Relaxed structures from a DFT study of randomly placed Si atoms on Hf sites in Hf2Si (I4/mcm); 6.2 per 100 lattice sites, or 9% of the Hf sites

They can include metastable forms, forms that only their symmetry keeps from distorting, and reference structures, such as a clean host or a free molecule. Many lattices were held, and may come from another functional. Learned potentials proposed many of the starting structures, and made any amorphous part.

A periodic cell (127 Hf and 83 Si atoms), relaxed in PBEsol with the lattice free:
210
Lattice="-12.9635 -6.439 5.0809 -6.5183 12.9621 -5.0673 -3.2201 -9.7305 -12.7408" pbc="T T T"
Si -9.719 3.224 -16.51
Hf -7.526 -2.184 -15.248
Hf -10.785 -0.995 -15.224
Hf -8.69 1.047 -15.159
Hf -11.928 2.199 -15.2
Si -9.721 -3.179 -13.96
Si -13.086 -0.054 -14.008
Si -9.726 3.251 -13.953
Si -7.22 2.216 -12.964
Si -13.963 -4.201 -12.881
Si -11.013 0.73 -12.869
Hf -5.419 -8.689 -12.724
Hf -8.665 -7.471 -12.737
Hf -10.687 -5.452 -12.741
Hf -7.497 -4.228 -12.728
Hf -12.017 -2.263 -12.72
Hf -18.415 -2.185 -12.701
Hf -15.252 -0.998 -12.697
Hf -8.752 -0.854 -12.665
Hf -14.009 2.211 -12.704
Hf -11.938 4.257 -12.668
Hf -8.726 5.429 -12.689
Si -9.663 -9.667 -11.462
Si -19.429 -6.468 -11.483
Si -12.912 -6.491 -11.479
Si -16.209 -3.222 -11.482
Si -9.722 -3.166 -11.455
Si -6.448 -0.023 -11.453
Si -6.451 -6.456 -11.444
Si -13.056 -0.031 -11.415
Si -9.755 3.263 -11.381
Hf -11.899 -10.752 -10.257
Hf -15.141 -5.425 -10.283
Hf -8.696 -11.905 -10.218
Hf -13.955 -8.698 -10.239
Hf -7.456 -8.698 -10.17
Hf -17.198 -7.469 -10.242
Hf -10.702 -7.478 -10.197
Hf -4.23 -7.51 -10.168
Hf -8.672 -5.401 -10.173
Hf -18.4 -4.26 -10.215
Hf -11.932 -4.251 -10.221
Hf -13.977 -2.257 -10.213
Hf -20.476 -2.212 -10.158
Hf -7.498 -2.195 -10.153
Hf -10.752 -0.897 -10.216
Si -17.259 -0.78 -10.177
Hf -11.952 2.202 -10.161
Hf -7.547 4.247 -10.16
Hf -5.45 -4.242 -10.138
Hf -15.218 1.016 -10.137
Hf -13.985 4.252 -10.096
Hf -10.781 5.464 -10.072
Hf -8.73 7.478 -10.128
Si -9.012 1.143 -9.776
Si -16.21 -9.693 -8.957
Si -6.543 0.036 -8.951
Si -12.955 -12.94 -8.94
Si -9.701 -9.713 -8.916
Si -19.395 -6.488 -8.943
Si -12.944 -6.477 -8.944
Si -6.462 -6.474 -8.885
Si -16.193 -3.267 -8.941
Si -9.74 -3.173 -8.917
Si -19.509 0.028 -8.897
Si -13.017 0.002 -8.892
Si -16.215 3.214 -8.862
Si -9.83 3.324 -8.777
Si -6.523 6.479 -8.846
Hf -15.167 -13.956 -7.657
Hf -17.205 -11.906 -7.663
Hf -13.973 -10.709 -7.679
Hf -11.92 -8.697 -7.655
Hf -15.17 -7.494 -7.662
Hf -17.197 -5.475 -7.67
Hf -10.727 -5.441 -7.651
Hf -13.974 -4.27 -7.678
Hf -18.426 -2.208 -7.725
Hf -15.251 -1.067 -7.657
Hf -17.291 0.969 -7.655
Hf -4.272 0.993 -7.667
Hf -7.494 2.242 -7.686
Hf -5.408 4.295 -7.676
Hf -10.739 -11.928 -7.639
Hf -18.409 -8.656 -7.643
Hf -8.688 -7.489 -7.617
Hf -4.233 -5.508 -7.617
Hf -7.485 -4.223 -7.627
Si -5.59 -2.256 -7.643
Hf -11.96 -2.181 -7.64
Hf -8.762 -0.932 -7.638
Hf -8.711 5.487 -7.561
Hf -10.79 7.533 -7.554
Hf -7.557 8.704 -7.602
Hf -10.854 1.113 -7.534
Hf -14.011 2.209 -7.525
Hf -11.954 4.324 -7.272
Si -12.987 -12.92 -6.401
Si -16.202 -9.698 -6.374
Si -9.691 -9.719 -6.352
Si -12.943 -6.476 -6.376
Si -16.188 -3.277 -6.418
Si -3.222 -3.283 -6.351
Si -9.723 -3.2 -6.375
Si -19.506 0.02 -6.368
Si -6.521 0.048 -6.373
Si -6.516 6.527 -6.352
Si -6.468 -6.483 -6.344
Si -13.091 -0.034 -6.343
Si -16.281 3.107 -6.321
Si -9.612 3.266 -6.317
Si -13.018 6.619 -6.312
Si -9.761 9.751 -6.323
Si -17.345 -1.07 -5.454
Hf -18.412 -4.211 -5.154
Hf -4.291 -1.039 -5.15
Hf -15.163 -11.919 -5.113
Hf -11.943 -10.716 -5.104
Hf -13.977 -8.697 -5.108
Hf -10.714 -7.502 -5.083
Hf -15.196 -5.48 -5.111
Hf -8.685 -5.444 -5.078
Hf -11.943 -4.238 -5.092
Hf -5.468 -4.244 -5.097
Hf -13.991 -2.236 -5.075
Hf -7.497 -2.189 -5.111
Hf -10.778 -0.975 -5.093
Hf -8.685 1.039 -5.068
Hf -18.486 2.212 -5.052
Hf -5.454 2.226 -5.118
Si -14.249 4.301 -5.071
Hf -7.43 4.289 -5.069
Si -10.695 5.791 -5.056
Hf -5.496 8.728 -5.072
Hf -12.017 8.796 -5.061
Hf -17.246 -7.506 -5.046
Hf -15.386 0.784 -5.021
Si -11.687 2.1 -5.033
Hf -8.71 7.555 -5.05
Hf -7.535 10.745 -5.038
Si -4.371 5.718 -4.807
Si -16.211 -3.276 -3.863
Si -16.176 -9.727 -3.823
Si -12.948 -6.479 -3.828
Si -6.472 -6.473 -3.758
Si -9.722 -3.205 -3.827
Si -3.262 -3.236 -3.81
Si -6.467 0.012 -3.822
Si -13.042 0.053 -3.848
Si -16.288 3.107 -3.788
Si -9.601 3.28 -3.819
Si -3.221 3.251 -3.846
Si -13.017 6.612 -3.824
Si -6.547 6.564 -3.761
Si -9.769 9.74 -3.788
Hf -11.872 4.365 -2.787
Hf -13.94 2.323 -2.654
Hf -15.172 -7.493 -2.554
Hf -10.722 -5.471 -2.558
Hf -13.996 -4.264 -2.571
Hf -11.953 -2.17 -2.566
Si -15.101 -1.176 -2.587
Hf -4.241 1.049 -2.572
Hf -10.75 1.082 -2.604
Hf -5.436 4.328 -2.562
Hf -15.165 5.414 -2.616
Hf -10.805 7.49 -2.55
Hf -14.055 8.77 -2.555
Hf -13.989 -10.725 -2.545
Hf -11.93 -8.711 -2.542
Hf -7.512 -4.2 -2.53
Hf -5.462 -2.183 -2.523
Hf -8.685 -1.004 -2.513
Hf -2.225 -1.014 -2.548
Hf -17.162 0.859 -2.464
Hf -7.45 2.24 -2.544
Hf -18.448 4.287 -2.525
Hf -8.723 5.493 -2.541
Hf -8.651 -7.562 -2.446
Si -12.951 -6.474 -1.285
Si -16.219 -3.244 -1.306
Si -9.763 -3.234 -1.295
Si -12.969 0.1 -1.309
Si -6.436 0.05 -1.276
Si -16.214 3.215 -1.297
Si -9.694 3.26 -1.315
Si -3.232 3.274 -1.279
Si -13.024 6.533 -1.317
Hf -13.987 -2.162 -0.079
Hf -15.234 1.005 -0.054
Hf -11.918 2.277 -0.065
Hf -13.985 4.285 -0.063
Hf -13.98 -8.691 -0.008
Hf -10.736 -7.553 -0.006
Hf -8.741 -5.457 -0.004
Hf -15.194 -5.444 -0.028
Hf -11.964 -4.227 -0.028
Si -7.444 -2.27 -0.01
Hf -10.773 -0.966 -0.041
Hf -4.216 -0.969 0.013
Hf -8.689 1.052 -0.016
Hf -17.225 5.484 0.014
Si -12.99 0.056 1.224
Si -12.956 -6.456 1.26
Si -9.773 -3.231 1.254
Hf -10.723 -5.466 2.54
Hf -13.982 -4.218 2.524
Hf -11.961 -2.175 2.504
Hf -15.217 -0.961 2.473
Si -12.954 -6.447 3.813

A periodic cell (127 Hf and 83 Si atoms), relaxed in PBEsol with the lattice free:
210
Lattice="-12.9657 -6.4415 5.083 -6.5189 12.9656 -5.0698 -3.2186 -9.7254 -12.7294" pbc="T T T"
Si -9.716 3.231 -16.5
Hf -7.524 -2.174 -15.238
Hf -10.786 -0.985 -15.212
Hf -11.926 2.209 -15.188
Hf -8.687 1.057 -15.147
Si -9.722 -3.173 -13.952
Si -13.088 -0.042 -13.995
Si -9.721 3.259 -13.944
Si -7.193 2.208 -12.954
Si -14.009 -4.163 -12.861
Si -11.01 0.727 -12.856
Hf -5.415 -8.681 -12.711
Hf -8.663 -7.466 -12.727
Hf -10.685 -5.447 -12.733
Hf -7.496 -4.223 -12.721
Hf -12.018 -2.258 -12.711
Hf -18.416 -2.176 -12.694
Hf -15.256 -0.988 -12.686
Hf -8.748 -0.852 -12.658
Hf -14.012 2.222 -12.694
Hf -11.937 4.268 -12.659
Hf -8.724 5.439 -12.682
Si -19.429 -6.461 -11.472
Si -12.911 -6.485 -11.473
Si -16.218 -3.208 -11.468
Si -9.66 -9.658 -11.45
Si -6.45 -6.451 -11.436
Si -9.721 -3.161 -11.446
Si -13.057 -0.026 -11.408
Si -6.443 -0.022 -11.445
Si -9.753 3.275 -11.375
Hf -15.142 -5.419 -10.277
Hf -8.693 -11.892 -10.203
Hf -11.899 -10.745 -10.245
Hf -13.955 -8.693 -10.229
Hf -7.454 -8.692 -10.159
Hf -17.197 -7.464 -10.235
Hf -10.703 -7.471 -10.189
Hf -4.231 -7.508 -10.156
Hf -8.671 -5.394 -10.164
Hf -18.399 -4.257 -10.208
Hf -11.931 -4.248 -10.213
Hf -13.973 -2.254 -10.209
Hf -10.747 -0.888 -10.211
Si -17.309 -0.718 -10.184
Hf -11.947 2.208 -10.163
Hf -7.549 4.257 -10.151
Hf -5.446 -4.242 -10.131
Hf -20.474 -2.205 -10.147
Hf -7.493 -2.194 -10.147
Hf -15.223 1.026 -10.134
Hf -13.987 4.263 -10.084
Hf -10.781 5.472 -10.066
Hf -8.728 7.482 -10.122
Si -8.99 1.147 -9.769
Si -12.957 -12.934 -8.929
Si -16.209 -9.691 -8.949
Si -9.701 -9.704 -8.904
Si -19.391 -6.486 -8.932
Si -12.945 -6.471 -8.936
Si -6.463 -6.471 -8.874
Si -16.193 -3.258 -8.934
Si -9.738 -3.168 -8.91
Si -19.52 0.039 -8.887
Si -13.013 0.005 -8.891
Si -6.527 0.023 -8.929
Si -16.222 3.226 -8.857
Si -9.83 3.329 -8.771
Si -6.523 6.485 -8.839
Hf -17.205 -11.905 -7.653
Hf -13.974 -10.702 -7.668
Hf -15.171 -7.49 -7.654
Hf -17.196 -5.469 -7.661
Hf -13.975 -4.264 -7.67
Hf -18.422 -2.198 -7.719
Hf -15.25 -1.058 -7.654
Hf -17.294 0.976 -7.657
Hf -4.27 1.009 -7.664
Hf -7.489 2.247 -7.68
Hf -5.408 4.3 -7.668
Hf -15.166 -13.954 -7.645
Hf -10.742 -11.916 -7.628
Hf -18.41 -8.653 -7.635
Hf -11.922 -8.688 -7.644
Hf -8.69 -7.481 -7.603
Hf -4.235 -5.498 -7.607
Hf -10.729 -5.432 -7.641
Hf -7.485 -4.223 -7.618
Si -5.424 -2.437 -7.636
Hf -11.959 -2.175 -7.634
Hf -8.767 -0.926 -7.632
Hf -8.717 5.497 -7.558
Hf -10.794 7.549 -7.553
Hf -7.561 8.709 -7.601
Hf -10.85 1.118 -7.53
Hf -14.022 2.206 -7.529
Hf -11.958 4.322 -7.258
Si -12.994 -12.912 -6.393
Si -16.205 -9.696 -6.368
Si -12.944 -6.467 -6.368
Si -16.19 -3.268 -6.41
Si -9.721 -3.195 -6.367
Si -19.506 0.022 -6.361
Si -6.513 0.04 -6.378
Si -9.694 -9.709 -6.339
Si -6.469 -6.481 -6.331
Si -3.208 -3.286 -6.337
Si -13.087 -0.027 -6.346
Si -16.32 3.115 -6.336
Si -9.607 3.274 -6.313
Si -6.525 6.535 -6.347
Si -13.029 6.623 -6.302
Si -9.763 9.761 -6.321
Si -17.318 -1.041 -5.467
Hf -4.29 -1.038 -5.151
Hf -15.167 -11.919 -5.104
Hf -11.949 -10.707 -5.097
Hf -13.981 -8.685 -5.1
Hf -10.716 -7.494 -5.072
Hf -15.198 -5.472 -5.104
Hf -8.684 -5.441 -5.065
Hf -18.423 -4.208 -5.149
Hf -11.947 -4.229 -5.084
Hf -5.465 -4.243 -5.091
Hf -14.001 -2.224 -5.069
Hf -7.494 -2.188 -5.105
Hf -10.776 -0.971 -5.09
Hf -8.675 1.04 -5.067
Hf -5.458 2.228 -5.115
Si -14.19 3.838 -5.085
Hf -7.424 4.295 -5.065
Si -10.802 5.891 -5.054
Hf -5.5 8.732 -5.068
Hf -12.017 8.807 -5.06
Hf -17.245 -7.505 -5.038
Hf -15.362 0.838 -5.029
Hf -18.493 2.208 -5.049
Si -11.659 2.159 -5.029
Hf -8.719 7.558 -5.047
Hf -7.535 10.752 -5.039
Si -4.394 5.742 -4.81
Si -16.218 -3.271 -3.861
Si -16.166 -9.733 -3.824
Si -12.953 -6.469 -3.82
Si -9.724 -3.202 -3.821
Si -3.262 -3.23 -3.808
Si -6.466 0.014 -3.822
Si -13.041 0.056 -3.845
Si -16.323 3.109 -3.773
Si -9.601 3.288 -3.817
Si -3.222 3.255 -3.847
Si -13.032 6.617 -3.824
Si -6.557 6.572 -3.758
Si -9.771 9.749 -3.788
Si -6.471 -6.471 -3.742
Hf -11.888 4.356 -2.798
Hf -15.153 5.393 -2.66
Hf -14.003 -4.256 -2.567
Hf -11.957 -2.165 -2.564
Si -15.113 -1.173 -2.583
Hf -10.753 1.082 -2.607
Hf -4.238 1.051 -2.572
Hf -13.96 2.306 -2.642
Hf -5.437 4.331 -2.563
Hf -14.052 8.782 -2.555
Hf -13.993 -10.725 -2.536
Hf -11.944 -8.701 -2.539
Hf -15.18 -7.49 -2.55
Hf -10.719 -5.472 -2.549
Hf -7.508 -4.193 -2.524
Hf -5.459 -2.179 -2.523
Hf -8.685 -1.001 -2.511
Hf -2.223 -1.011 -2.547
Hf -17.164 0.854 -2.461
Hf -7.451 2.239 -2.544
Hf -18.46 4.292 -2.52
Hf -8.732 5.499 -2.54
Hf -10.813 7.504 -2.546
Hf -8.632 -7.581 -2.388
Si -12.958 -6.465 -1.282
Si -16.222 -3.244 -1.296
Si -9.766 -3.228 -1.294
Si -12.972 0.097 -1.304
Si -6.433 0.054 -1.279
Si -16.221 3.215 -1.294
Si -9.699 3.262 -1.316
Si -3.232 3.276 -1.282
Si -13.033 6.539 -1.324
Hf -13.989 -2.165 -0.073
Hf -11.92 2.276 -0.064
Hf -13.988 4.29 -0.069
Hf -13.981 -8.684 -0.003
Hf -10.752 -7.548 -0.002
Hf -15.197 -5.442 -0.024
Hf -8.748 -5.434 0
Hf -11.966 -4.226 -0.025
Si -7.427 -2.243 -0.007
Hf -10.777 -0.964 -0.042
Hf -4.215 -0.965 0.015
Hf -15.242 1.004 -0.045
Hf -8.689 1.051 -0.017
Hf -17.227 5.485 0.012
Si -12.991 0.054 1.223
Si -12.96 -6.452 1.264
Si -9.775 -3.226 1.258
Hf -10.717 -5.47 2.54
Hf -13.986 -4.218 2.526
Hf -11.963 -2.176 2.506
Hf -15.222 -0.962 2.472
Si -12.954 -6.448 3.816

A periodic cell (127 Hf and 83 Si atoms), relaxed in PBEsol with the lattice free:
210
Lattice="-3.238 -3.2582 -12.7033 -3.2568 -16.229 2.5295 -16.2146 3.2355 2.5528" pbc="T T T"
Si -6.567 -6.437 -11.408
Si -9.702 -3.195 -11.438
Si -3.224 -3.245 -11.442
Hf -7.471 -15.229 -10.163
Hf -8.69 -11.993 -10.197
Hf -5.469 -10.719 -10.25
Hf -7.56 -8.69 -10.168
Hf -4.327 -7.5 -10.185
Hf -8.805 -5.476 -10.199
Hf -5.466 -4.271 -10.158
Hf -13.987 -2.234 -10.157
Hf -7.505 -2.241 -10.162
Hf -17.227 -1.028 -10.198
Hf -11.932 -10.81 -10.147
Hf -10.828 -7.597 -10.096
Hf -15.244 -5.511 -10.136
Si -12.44 -4.378 -9.902
Si -9.701 -16.263 -8.901
Si -12.922 -13.064 -8.897
Si -6.453 -12.98 -8.915
Si -9.688 -9.81 -8.903
Si -16.197 -9.72 -8.906
Si -6.557 -6.478 -8.894
Si -19.496 -6.443 -8.91
Si -3.214 -3.263 -8.879
Si -16.224 -3.238 -8.894
Si -9.752 -3.233 -8.903
Si -13.052 -6.559 -8.846
Hf -18.437 -15.2 -7.678
Hf -21.632 -14.049 -7.683
Hf -15.169 -14.036 -7.666
Hf -17.185 -11.95 -7.677
Hf -13.996 -10.825 -7.705
Hf -20.449 -10.725 -7.655
Hf -18.401 -8.645 -7.692
Hf -10.823 -5.424 -7.696
Hf -7.485 -17.251 -7.599
Hf -13.989 -17.242 -7.644
Hf -11.924 -15.253 -7.626
Hf -5.446 -15.212 -7.611
Hf -8.64 -14.069 -7.576
Hf -10.699 -12.045 -7.631
Hf -7.495 -10.773 -7.63
Si -11.868 -9.147 -7.566
Hf -5.506 -8.702 -7.637
Hf -15.266 -7.49 -7.605
Hf -8.764 -7.522 -7.606
Hf -17.264 -5.451 -7.617
Hf -4.308 -5.469 -7.616
Hf -7.556 -4.275 -7.616
Hf -12.002 -2.282 -7.614
Hf -5.481 -2.289 -7.621
Hf -18.457 -2.233 -7.63
Hf -15.187 -1.036 -7.588
Hf -8.702 -1.039 -7.594
Hf -14.079 -4.327 -7.547
Si -16.216 -16.242 -6.361
Si -19.431 -12.971 -6.373
Si -12.958 -13.028 -6.379
Si -6.425 -12.963 -6.371
Si -16.203 -9.735 -6.385
Si -12.961 -6.555 -6.378
Si -19.477 -6.474 -6.372
Si -9.743 -16.285 -6.349
Si -9.679 -9.814 -6.333
Si -6.539 -6.491 -6.336
Si -9.761 -3.268 -6.328
Si -3.234 -3.271 -6.344
Si -16.27 -3.227 -6.336
Si -12.948 -0.017 -6.329
Hf -5.452 -17.261 -5.089
Si -7.397 -15.351 -5.076
Hf -20.471 -15.204 -5.097
Hf -13.976 -15.221 -5.074
Hf -17.213 -14.011 -5.093
Hf -10.746 -14.05 -5.054
Hf -15.173 -11.958 -5.127
Hf -8.691 -12.008 -5.075
Hf -11.94 -10.817 -5.129
Hf -18.408 -10.747 -5.097
Hf -5.495 -10.746 -5.091
Hf -13.954 -8.754 -5.15
Hf -20.444 -8.702 -5.112
Hf -10.781 -7.587 -5.117
Hf -17.234 -7.488 -5.101
Hf -4.325 -7.524 -5.082
Si -15.17 -5.711 -5.104
Hf -11.993 -4.295 -5.071
Hf -5.463 -4.277 -5.066
Hf -18.514 -4.244 -5.082
Hf -4.251 -1.033 -5.13
Hf -7.56 -8.694 -5.009
Hf -8.753 -5.501 -5.029
Hf -2.254 -5.504 -5.017
Hf -14.037 -2.192 -5.001
Hf -7.523 -2.249 -5.031
Hf -17.22 -1.041 -5.017
Hf -10.728 -1.026 -5.035
Si -9.759 -16.293 -3.798
Si -19.42 -13 -3.799
Si -12.963 -12.993 -3.809
Si -6.438 -12.983 -3.821
Si -9.777 -9.813 -3.815
Si -3.284 -9.772 -3.848
Si -16.183 -9.72 -3.842
Si -12.938 -6.553 -3.798
Si -19.476 -6.481 -3.822
Si -6.473 -6.44 -3.783
Si -16.276 -3.283 -3.806
Si -9.757 -3.275 -3.776
Si -3.267 -3.255 -3.811
Si -12.939 0.01 -3.769
Si -2.488 -7.584 -2.844
Hf -5.453 -15.226 -2.599
Hf -8.682 -14.063 -2.573
Hf -13.991 -10.759 -2.552
Hf -18.403 -8.701 -2.551
Hf -15.172 -7.484 -2.568
Hf -14.052 -4.308 -2.563
Hf -2.199 -1.057 -2.556
Hf -18.422 -15.241 -2.494
Hf -11.922 -15.201 -2.467
Hf -15.184 -14.01 -2.53
Hf -10.748 -12.006 -2.511
Hf -4.23 -11.971 -2.549
Hf -17.213 -11.944 -2.516
Hf -20.406 -10.751 -2.54
Hf -7.516 -10.803 -2.547
Hf -11.968 -8.764 -2.53
Hf -5.495 -8.717 -2.546
Si -8.754 -7.347 -2.536
Hf -10.759 -5.526 -2.538
Hf -4.223 -5.496 -2.495
Hf -17.253 -5.445 -2.539
Hf -7.51 -4.229 -2.495
Hf -11.962 -2.262 -2.516
Hf -5.462 -2.21 -2.529
Si -15.498 -1.091 -2.457
Hf -17.236 0.988 -2.526
Hf -8.678 -1.098 -2.436
Si -9.701 -16.271 -1.287
Si -19.426 -13.009 -1.26
Si -6.459 -13.005 -1.295
Si -13.019 -12.947 -1.264
Si -9.756 -9.796 -1.266
Si -3.283 -9.755 -1.279
Si -16.175 -9.701 -1.26
Si -12.965 -6.506 -1.264
Si -6.454 -6.451 -1.253
Si -3.299 -3.213 -1.27
Si -6.423 0.071 -1.333
Si -16.289 -3.275 -1.222
Si -9.772 -3.308 -1.228
Si -12.93 -0.013 -1.238
Si -7.102 -2.043 -0.153
Hf -7.436 -15.235 -0.056
Si -10.809 -13.71 -0.053
Hf -7.543 -8.696 -0.061
Hf -13.976 -15.226 0.026
Hf -4.248 -14.023 -0.021
Hf -8.703 -12.01 -0.031
Hf -15.187 -11.928 0.046
Hf -11.962 -10.755 0.038
Hf -5.485 -10.754 -0.018
Hf -13.96 -8.683 0.045
Hf -10.77 -7.603 0.031
Hf -17.211 -7.477 -0.007
Hf -4.204 -7.456 -0.045
Hf -8.75 -5.549 0.01
Hf -15.136 -5.409 0.035
Hf -12.011 -4.288 0.027
Hf -5.536 -4.227 0.028
Hf -14.051 -2.215 -0.023
Hf -1.062 -2.217 0.014
Hf -4.257 -0.991 -0.002
Hf -15.213 0.947 -0.022
Hf -8.654 1.039 -0.046
Hf -17.189 -13.968 0.05
Hf -18.38 -10.79 0.058
Hf -17.296 -1.045 0.065
Hf -10.718 -1.049 0.087
Si -2.485 -5.343 0.253
Si -6.458 -12.996 1.238
Si -9.679 -9.8 1.247
Si -3.247 -9.718 1.236
Si -19.48 -13.033 1.252
Si -13.011 -12.956 1.295
Si -16.172 -9.683 1.276
Si -12.947 -6.483 1.306
Si -6.491 -6.509 1.254
Si -9.789 -3.324 1.278
Si -16.219 -3.214 1.299
Si -12.967 -0.008 1.278
Si -13.995 -4.073 2.438
Hf -5.448 -15.215 2.522
Hf -15.194 -14.011 2.549
Hf -8.685 -14.019 2.484
Hf -10.734 -12.021 2.501
Hf -7.483 -10.787 2.519
Hf -13.941 -10.705 2.547
Si -11.947 -8.878 2.534
Hf -18.421 -8.695 2.527
Hf -15.22 -7.45 2.529
Hf -17.291 -5.413 2.464
Hf -15.187 -0.995 2.524
Si -17.121 -12.079 2.563
Hf -10.715 -5.493 2.586
Si -19.476 -13.036 3.8
Si -12.971 -12.99 3.796
Si -16.176 -9.684 3.798

A periodic cell (127 Hf and 83 Si atoms), relaxed in PBEsol with the lattice free:
210
Lattice="-13.0155 6.52 -0.0014 3.2272 9.7241 12.7126 3.2205 9.7161 -12.7049" pbc="T T T"
Si 3.146 9.648 -11.434
Hf -7.632 17.262 -10.267
Hf -1.07 10.735 -10.164
Hf 2.187 11.929 -10.232
Hf -4.302 11.958 -10.16
Hf -8.784 13.995 -10.178
Hf -2.256 13.991 -10.19
Hf -5.535 15.221 -10.19
Hf 0.948 8.679 -10.148
Si -3.29 9.72 -8.868
Si 3.187 9.703 -8.906
Si -0.024 12.95 -8.914
Si -6.545 12.98 -8.896
Si -3.287 16.222 -8.912
Hf -5.551 17.216 -7.657
Hf -8.796 18.435 -7.659
Hf 2.177 7.474 -7.601
Hf -1.067 8.67 -7.573
Hf -5.534 10.738 -7.591
Hf 0.973 10.714 -7.602
Hf -8.79 11.96 -7.6
Hf -2.261 11.951 -7.615
Hf -4.313 13.996 -7.633
Hf 2.203 13.956 -7.647
Hf -7.587 15.207 -7.64
Hf -1.049 15.193 -7.643
Si -3.291 16.225 -6.384
Si -6.605 19.417 -6.359
Si -0.031 6.462 -6.289
Si -3.261 9.711 -6.307
Si 3.207 9.695 -6.336
Si -6.542 12.983 -6.348
Si -0.036 12.957 -6.349
Hf 4.208 13.931 -5.054
Hf -8.757 13.992 -5.07
Hf -2.282 13.997 -5.09
Hf -5.518 15.223 -5.095
Hf 0.978 15.169 -5.071
Hf -7.606 17.227 -5.063
Hf -1.069 17.231 -5.112
Hf -4.334 18.453 -5.138
Hf -2.283 7.41 -4.992
Hf 1.01 8.698 -5.025
Hf -5.505 8.766 -5.046
Hf -1.047 10.747 -5.032
Hf -7.599 10.785 -5.032
Hf -4.312 11.94 -5.049
Hf 2.148 11.889 -4.996
Hf -10.828 11.951 -5.005
Si -3.255 9.715 -3.779
Si -6.484 13.027 -3.822
Si -0.091 12.995 -3.804
Si -9.798 16.174 -3.768
Si -3.305 16.231 -3.826
Si 3.197 16.165 -3.814
Si -6.57 19.449 -3.816
Si 0.052 6.52 -3.748
Si -9.865 9.798 -3.745
Si -8.633 12.134 -2.739
Hf -4.252 7.467 -2.573
Hf -7.584 8.735 -2.598
Si 0.814 10.808 -2.621
Hf 0.965 17.225 -2.561
Hf -2.281 18.453 -2.564
Hf -4.326 20.485 -2.572
Hf -7.574 21.682 -2.556
Hf 2.306 7.372 -2.47
Hf -0.979 8.753 -2.518
Hf -5.46 10.799 -2.476
Hf -2.302 11.966 -2.494
Hf 2.162 13.942 -2.481
Hf -4.32 14.014 -2.499
Hf -7.557 15.228 -2.541
Hf -1.087 15.182 -2.533
Hf -5.519 17.248 -2.547
Hf -8.804 18.42 -2.475
Hf 0.999 4.263 -2.339
Si -2.081 5.846 -2.305
Si -3.29 3.225 -1.322
Si -6.496 6.518 -1.318
Si -3.24 9.711 -1.28
Si -6.526 13.045 -1.266
Si -3.292 16.245 -1.263
Si 3.177 16.222 -1.287
Si -6.518 19.449 -1.28
Si -0.054 19.46 -1.29
Si -3.284 22.712 -1.289
Si 0.073 6.552 -1.21
Si -9.762 9.751 -1.242
Si -0.086 12.982 -1.237
Si -9.789 16.154 -1.248
Si 0.548 2.107 -0.054
Hf -1.096 4.276 -0.087
Hf -4.236 5.487 -0.086
Hf -7.555 10.802 -0.067
Hf -7.515 4.297 -0.037
Hf -10.793 5.481 -0.018
Hf -8.716 7.536 -0.039
Hf -2.193 7.555 0.01
Hf -5.494 8.728 -0.032
Hf 1.004 8.747 0.029
Hf -1.015 10.734 -0.003
Si 3.05 12.79 0.023
Hf -8.75 13.919 -0.015
Hf -2.295 14.007 0.01
Si 4.746 14.466 -0.012
Hf 0.953 15.17 0.011
Hf -5.527 15.253 0.009
Hf -7.599 17.239 0.011
Hf -1.068 17.242 0
Hf 5.399 17.211 0.001
Hf 2.15 18.405 -0.001
Hf -4.322 18.457 0.013
Hf 4.167 20.43 -0.036
Hf -2.279 20.481 -0.004
Hf -5.516 21.69 -0.008
Hf 0.957 21.675 -0.019
Si -4.374 12.279 0.067
Si -10.505 11.901 0.253
Si -3.27 3.239 1.227
Si -6.495 6.51 1.244
Si -0.003 6.51 1.264
Si -9.697 9.713 1.276
Si -3.231 9.744 1.269
Si -6.561 13.038 1.291
Si -0.083 12.978 1.26
Si -9.769 16.145 1.254
Si -3.291 16.248 1.282
Si 3.157 16.213 1.294
Si -6.534 19.451 1.292
Si -0.061 19.451 1.283
Si -3.301 22.705 1.27
Hf 1.051 4.252 2.411
Hf -2.218 5.46 2.49
Hf 2.253 7.424 2.522
Hf -4.268 7.527 2.52
Hf -0.996 8.737 2.546
Hf -7.502 8.765 2.546
Hf -5.455 10.82 2.491
Hf -2.277 11.984 2.522
Hf 2.151 13.935 2.528
Hf -4.305 14.038 2.527
Hf -8.817 18.416 2.513
Hf -7.615 21.686 2.549
Hf -8.675 11.912 2.571
Hf -7.57 15.208 2.552
Hf -1.087 15.181 2.562
Hf 0.945 17.213 2.571
Hf -5.532 17.251 2.582
Hf -2.291 18.453 2.575
Hf -4.345 20.478 2.57
Si 0.887 10.691 2.726
Si 0.008 6.462 3.785
Si -9.808 9.704 3.77
Si -3.244 9.751 3.801
Si -6.473 13.026 3.817
Si -0.072 12.982 3.841
Si -9.786 16.171 3.819
Si -3.304 16.245 3.845
Si 3.169 16.165 3.836
Si -6.612 19.467 3.831
Hf -5.496 8.747 5.049
Hf -10.8 11.938 5.049
Hf -2.22 7.513 5.07
Hf 1.011 8.684 5.083
Si -7.49 10.589 5.052
Hf -1.021 10.749 5.091
Hf 2.122 11.851 5.094
Hf -4.257 11.995 5.061
Hf 4.149 13.938 5.1
Hf -8.723 13.985 5.092
Hf -2.256 14.04 5.106
Hf -5.51 15.246 5.137
Hf -1.078 17.226 5.136
Hf -7.617 17.252 5.113
Hf 0.964 15.155 5.155
Hf -4.391 18.447 5.168
Si -0.001 6.451 6.346
Si -3.259 9.739 6.332
Si -9.772 16.172 6.349
Si -6.489 13.016 6.359
Si -0.031 12.952 6.383
Si -3.315 16.265 6.396
Si -6.645 19.516 6.378
Si -1.085 15.244 7.393
Hf 2.238 7.433 7.617
Hf -1.031 8.696 7.603
Si 1.025 10.478 7.637
Hf -5.504 10.768 7.563
Hf -8.72 11.924 7.558
Hf -2.267 11.968 7.607
Hf -4.286 14.01 7.629
Hf -7.555 15.219 7.628
Si -5.875 17.33 7.633
Hf -8.845 18.453 7.666
Hf 2.142 14.037 7.776
Si -3.279 9.737 8.858
Si -0.026 12.893 8.871
Si -6.515 12.99 8.87
Si -9.758 16.176 8.905
Si -3.31 16.263 8.882
Hf 0.983 8.689 10.116
Hf -1.046 10.731 10.106
Hf 2.162 11.876 10.135
Hf -4.281 11.975 10.138
Hf -2.227 14.045 10.082
Hf -5.518 15.265 10.121
Hf -8.736 13.987 10.156
Hf -7.624 17.314 10.239
Si 3.166 9.647 11.412
